Relaxed structures from a DFT study of one Cr atom on free-standing pristine monolayer 1H-NbS2

They can include metastable forms and reference structures, such as a clean host or a free molecule. Learned potentials proposed many of the starting structures, and made any amorphous part.

A slab (CrNb16S32), relaxed in rev-vdW-DF2:
49
Lattice="13.3287 0 0 -6.6643 11.543 0 0 0 17" pbc="T T F"
S 6.659 3.85 6.544
S 4.983 0.945 6.607
S 8.331 0.947 6.61
S 3.311 3.848 6.608
S 10.01 3.854 6.611
S -1.671 6.733 6.645
S 1.667 6.733 6.648
S 4.987 6.751 6.608
S 8.338 6.755 6.606
S -0.003 9.623 6.646
S 1.643 0.951 6.711
S 11.681 0.951 6.712
S -0.001 3.833 6.658
S -3.35 9.629 6.655
S 3.344 9.627 6.658
S 6.662 9.644 6.711
Nb 6.654 1.975 8.139
Nb 5.032 4.79 8.141
Nb 8.28 4.793 8.139
Nb 3.381 1.95 8.185
Nb 9.944 1.953 8.181
Nb -1.662 4.787 8.203
Nb 1.669 4.786 8.205
Nb 6.665 7.638 8.185
Nb -3.345 7.709 8.202
Nb 0.002 7.693 8.209
Nb 3.354 7.704 8.206
Nb -1.685 10.586 8.203
Nb 1.687 10.59 8.203
Nb 0 1.948 8.273
Nb -4.975 10.568 8.272
Nb 4.977 10.569 8.273
S 5.04 0.979 9.738
S 8.279 0.982 9.732
S 6.661 3.849 9.735
S 3.369 3.877 9.74
S 9.953 3.882 9.732
S 4.991 6.686 9.741
S 8.337 6.689 9.737
S 1.812 1.044 9.841
S 11.512 1.05 9.835
S -0.001 3.885 9.806
S -1.675 6.731 9.761
S 1.67 6.732 9.762
S 6.665 9.451 9.839
S -3.303 9.602 9.806
S -0.002 9.627 9.761
S 3.299 9.602 9.806
Cr 13.322 0.003 10.456

A slab (CrNb16S32, net moment 2 μB), relaxed in rev-vdW-DF2:
49
Lattice="13.3287 0 0 -6.6643 11.543 0 0 0 17" pbc="T T F"
S 1.662 0.996 6.349
S 5.005 0.967 6.294
S 8.322 0.976 6.334
S 11.653 0.968 6.294
S 6.669 3.845 6.319
S 9.98 3.848 6.334
S 0.002 3.851 6.324
S 3.328 3.854 6.335
S -1.669 6.737 6.337
S 1.667 6.733 6.31
S 4.99 6.734 6.335
S 8.329 6.725 6.294
S -3.307 9.605 6.339
S -0.005 9.62 6.337
S 3.33 9.616 6.324
S 6.633 9.606 6.349
Nb -4.993 10.578 7.824
Nb -0.064 1.92 7.885
Nb 3.394 1.914 7.885
Nb 6.642 1.931 7.893
Nb 10.016 1.913 7.893
Nb -1.675 4.785 7.886
Nb 1.658 4.818 7.889
Nb 5.027 4.794 7.889
Nb 8.313 4.825 7.893
Nb 6.703 7.646 7.885
Nb -3.376 7.658 7.884
Nb 0.024 7.682 7.888
Nb 3.32 7.698 7.889
Nb -1.655 10.638 7.884
Nb 1.683 10.601 7.886
Nb 4.969 10.638 7.885
S 8.323 0.976 9.449
S 9.981 3.848 9.45
S 3.332 3.852 9.444
S -1.673 6.732 9.439
S 4.994 6.731 9.444
S -0.002 9.626 9.439
S 1.664 0.993 9.451
S 5.009 0.969 9.488
S 11.651 0.969 9.488
S -0.005 3.848 9.453
S 6.669 3.845 9.466
S 1.666 6.733 9.472
S 8.33 6.721 9.488
S -3.306 9.604 9.461
S 3.329 9.623 9.453
S 6.636 9.606 9.451
Cr -5.004 10.584 10.706

A slab (CrNb16S32), relaxed in rev-vdW-DF2:
49
Lattice="13.3287 0 0 -6.6643 11.543 0 0 0 17" pbc="T T F"
S 9.957 3.87 6.544
S 8.282 0.963 6.606
S 11.627 0.966 6.609
S -0.021 3.876 6.609
S 6.61 3.868 6.607
S -1.691 6.774 6.606
S 1.628 6.753 6.645
S 8.285 6.77 6.607
S 3.296 9.643 6.645
S 1.65 0.971 6.711
S 4.943 0.971 6.71
S 3.297 3.856 6.659
S 4.963 6.754 6.651
S -0.049 9.647 6.655
S 6.64 9.645 6.658
S -3.368 9.663 6.71
Nb 9.951 1.995 8.139
Nb -1.75 4.813 8.139
Nb 8.331 4.809 8.142
Nb -0.091 1.976 8.179
Nb 6.682 1.971 8.184
Nb 1.633 4.808 8.203
Nb 4.97 4.804 8.206
Nb -3.364 7.657 8.184
Nb -0.045 7.728 8.203
Nb 3.297 7.716 8.21
Nb 6.655 7.723 8.206
Nb 1.615 10.604 8.203
Nb 4.984 10.611 8.203
Nb 3.299 1.968 8.27
Nb -5.053 10.587 8.27
Nb -1.676 10.586 8.27
S 8.339 0.998 9.738
S 11.577 1.002 9.732
S -0.078 3.901 9.732
S 6.668 3.896 9.741
S 9.96 3.869 9.735
S -1.693 6.708 9.738
S 8.29 6.705 9.741
S 1.482 1.068 9.826
S 5.108 1.063 9.835
S 3.296 3.904 9.804
S 1.624 6.75 9.763
S 4.966 6.752 9.76
S -3.365 9.473 9.835
S -0.006 9.622 9.806
S 3.297 9.647 9.763
S 6.598 9.622 9.804
Cr 3.291 0.024 10.456

A slab (CrNb16S32, net moment 2 μB), relaxed in rev-vdW-DF2:
49
Lattice="13.3287 0 0 -6.6643 11.543 0 0 0 17" pbc="T T F"
S 1.865 0.911 6.296
S 6.807 9.472 6.296
S -0.05 4.04 6.365
S 1.636 6.75 6.448
S 3.141 9.566 6.366
S 3.441 3.825 6.479
S -1.71 6.727 6.534
S 5.073 6.651 6.479
S -3.291 9.595 6.489
S -0.017 9.66 6.533
S 5.093 0.979 6.606
S 6.737 3.806 6.642
S 8.363 6.642 6.606
S 8.427 1.023 6.791
S 9.992 3.734 6.791
S 11.629 0.981 7.17
Nb 0.357 2.073 7.684
Nb 5.047 10.197 7.684
Nb 1.747 4.805 7.964
Nb 3.376 7.627 7.963
Nb -0.037 7.717 8.047
Nb -4.985 10.573 7.969
Nb 3.35 1.94 8.076
Nb 5.012 4.803 8.127
Nb -1.646 4.851 8.139
Nb -3.339 7.735 8.118
Nb 6.659 7.671 8.076
Nb 1.639 10.543 8.139
Nb -1.703 10.566 8.118
Nb 6.659 1.949 8.26
Nb 8.306 4.801 8.26
Nb 9.967 1.941 8.606
Cr 12.543 0.454 9.331
S 0.073 3.822 9.503
S 1.676 6.727 9.54
S 3.389 9.568 9.502
S 1.478 0.932 9.592
S 3.311 3.842 9.633
S 4.992 6.755 9.634
S -3.418 9.669 9.643
S 6.595 9.797 9.592
S 4.92 0.94 9.709
S -1.657 6.774 9.677
S 8.31 6.812 9.709
S -0.031 9.59 9.678
S 6.622 3.872 9.799
S 8.2 0.819 9.87
S 10.055 4.032 9.871
S 11.179 1.241 10.704

A slab (CrNb16S32, net moment 3 μB), relaxed in rev-vdW-DF2:
49
Lattice="13.3287 0 0 -6.6643 11.543 0 0 0 17" pbc="T T F"
S 6.95 9.319 6.389
S 2.993 9.472 6.432
S -3.22 9.547 6.732
S 5.015 6.549 6.766
S 8.369 6.517 6.825
S 1.577 6.683 6.8
S -0.063 9.606 6.786
S 4.976 0.972 6.886
S -1.646 6.606 6.949
S 8.411 1.069 6.955
S 3.235 3.786 6.994
S 6.648 3.785 6.972
S 11.58 0.829 7.073
S 10.093 3.768 7.161
S 1.212 1.178 7.389
S -0.026 3.802 7.502
Nb 5.02 10.047 7.478
Nb 3.344 7.655 8.213
Nb 6.691 7.601 8.26
Nb -4.835 10.417 8.255
Nb 1.614 10.585 8.273
Nb -3.385 7.621 8.371
Nb -0.04 7.735 8.414
Nb -1.65 10.571 8.406
Nb 3.358 1.78 8.5
Nb 6.64 1.877 8.518
Nb 4.93 4.754 8.481
Nb 8.3 4.774 8.558
Nb 1.737 5.05 8.59
Nb 10.099 1.896 8.745
Cr 12.915 0.387 8.834
Nb -1.734 4.925 8.795
S 3.476 9.72 9.548
Nb 0.622 2.625 9.624
S 6.455 9.752 9.551
S 4.977 6.766 9.872
S -3.365 9.537 9.921
S 0.049 9.667 9.947
S 8.254 6.787 9.98
S 1.773 7.006 10.006
S 4.983 0.887 10.068
S 8.35 0.869 10.052
S 6.573 3.809 10.072
S -1.721 6.989 10.079
S 1.742 0.562 10.211
S 3.063 3.63 10.155
S 9.907 3.897 10.255
S 11.896 1.461 10.461
S -0.023 4.622 10.611

A slab (CrNb16S32, net moment 1 μB), relaxed in rev-vdW-DF2:
49
Lattice="13.3287 0 0 -6.6643 11.543 0 0 0 17" pbc="T T F"
Cr 13.323 0.004 6.544
S 1.811 1.045 7.16
S 11.512 1.049 7.165
S -0.001 3.884 7.193
S -1.674 6.731 7.238
S 1.671 6.731 7.236
S 6.665 9.452 7.161
S -3.303 9.602 7.193
S -0.002 9.627 7.239
S 3.3 9.602 7.193
S 5.041 0.979 7.261
S 8.279 0.982 7.268
S 6.662 3.849 7.264
S 3.369 3.877 7.26
S 9.954 3.882 7.269
S 4.991 6.686 7.26
S 8.337 6.688 7.261
Nb 0 1.948 8.728
Nb -4.974 10.568 8.728
Nb 4.977 10.569 8.728
Nb 3.382 1.951 8.815
Nb 9.945 1.953 8.82
Nb -1.661 4.787 8.796
Nb 1.668 4.787 8.794
Nb 6.666 7.638 8.815
Nb -3.346 7.709 8.796
Nb 0.005 7.692 8.789
Nb 3.353 7.705 8.794
Nb -1.686 10.586 8.796
Nb 1.688 10.588 8.796
Nb 6.653 1.976 8.861
Nb 5.033 4.79 8.859
Nb 8.28 4.794 8.861
S 1.644 0.952 10.288
S 11.681 0.951 10.288
S -0.001 3.833 10.342
S -3.349 9.628 10.344
S 3.344 9.627 10.342
S 6.662 9.643 10.288
S 4.984 0.944 10.393
S 8.33 0.946 10.389
S 3.311 3.849 10.391
S 10.01 3.855 10.389
S -1.671 6.734 10.353
S 1.667 6.733 10.352
S 4.987 6.751 10.391
S 8.339 6.755 10.394
S -0.003 9.623 10.352
S 6.66 3.85 10.456

A slab (CrNb16S32, net moment 2 μB), relaxed in rev-vdW-DF2:
49
Lattice="13.3287 0 0 -6.6643 11.543 0 0 0 17" pbc="T T F"
Cr 4.993 10.585 6.296
S 1.677 0.968 7.515
S 4.992 0.975 7.547
S 8.318 0.969 7.515
S 3.338 3.845 7.531
S 6.649 3.847 7.546
S 9.989 3.849 7.545
S -1.667 6.733 7.531
S 4.998 6.72 7.516
S -0.004 9.625 7.545
S 3.304 9.606 7.55
S 6.69 9.604 7.539
S 11.66 0.993 7.551
S 0.002 3.852 7.554
S 1.663 6.729 7.556
S 8.323 6.729 7.56
S -3.333 9.627 7.558
Nb 0.061 1.915 9.116
Nb 3.315 1.933 9.107
Nb 6.679 1.917 9.107
Nb 9.935 1.921 9.115
Nb -1.674 4.81 9.109
Nb 1.698 4.789 9.111
Nb 4.983 4.818 9.107
Nb 8.317 4.782 9.113
Nb 3.371 7.648 9.116
Nb -3.315 7.687 9.11
Nb -0.007 7.701 9.109
Nb 6.622 7.659 9.117
Nb -4.987 10.635 9.116
Nb -1.652 10.605 9.112
Nb 1.639 10.635 9.114
Nb 5.004 10.577 9.178
S 1.675 0.967 10.704
S 4.991 0.975 10.668
S 8.319 0.968 10.703
S 11.658 0.996 10.652
S 3.337 3.845 10.683
S 6.649 3.848 10.67
S -0.004 3.856 10.666
S 9.997 3.852 10.676
S -1.666 6.733 10.682
S 1.657 6.732 10.665
S 4.997 6.723 10.704
S 8.329 6.734 10.663
S -3.334 9.619 10.664
S -0.004 9.617 10.675
S 3.301 9.606 10.653
S 6.69 9.604 10.664

A slab (CrNb16S32, net moment 3 μB), relaxed in rev-vdW-DF2:
49
Lattice="13.3287 0 0 -6.6643 11.543 0 0 0 17" pbc="T T F"
S 11.1 0.625 6.411
S 8.107 0.896 6.916
S 10.011 3.91 6.932
S 3.185 9.434 6.909
S 6.744 9.576 6.938
S 8.311 6.703 6.988
S -0.1 9.553 7.025
S 4.901 0.958 7.088
S 6.626 3.851 7.06
S 1.633 6.62 7.089
S -1.659 6.687 7.062
S 5 6.67 7.062
S -3.352 9.625 7.059
S 3.32 3.818 7.158
S 1.61 1.028 7.383
Cr -0.577 1.548 7.427
S 0.042 3.716 7.383
Nb 9.872 1.907 8.268
Nb 4.94 10.445 8.278
Nb 1.624 10.53 8.51
Nb 6.598 1.92 8.605
Nb 8.331 4.807 8.568
Nb 3.318 7.626 8.601
Nb -3.375 7.662 8.567
Nb 0.016 7.663 8.624
Nb 6.677 7.671 8.572
Nb -1.68 10.578 8.631
Nb -1.72 4.826 8.676
Nb 4.977 4.775 8.678
Nb -4.988 10.49 8.687
Nb 3.426 1.975 8.798
Nb 1.767 4.835 8.793
S 11.805 1.024 9.48
Nb 0.613 2.254 9.578
S 8.401 0.943 10.016
S 3.366 9.659 10.026
S 9.979 3.692 10.07
S 8.316 6.702 10.147
S 6.536 9.65 10.078
S 6.717 3.838 10.173
S -1.715 6.767 10.171
S 5.029 6.755 10.171
S -3.312 9.525 10.188
S 0.014 9.614 10.154
S 5.098 0.916 10.268
S 1.694 6.811 10.256
S 3.392 3.864 10.381
S 1.953 0.67 10.589
S -0.089 4.211 10.583
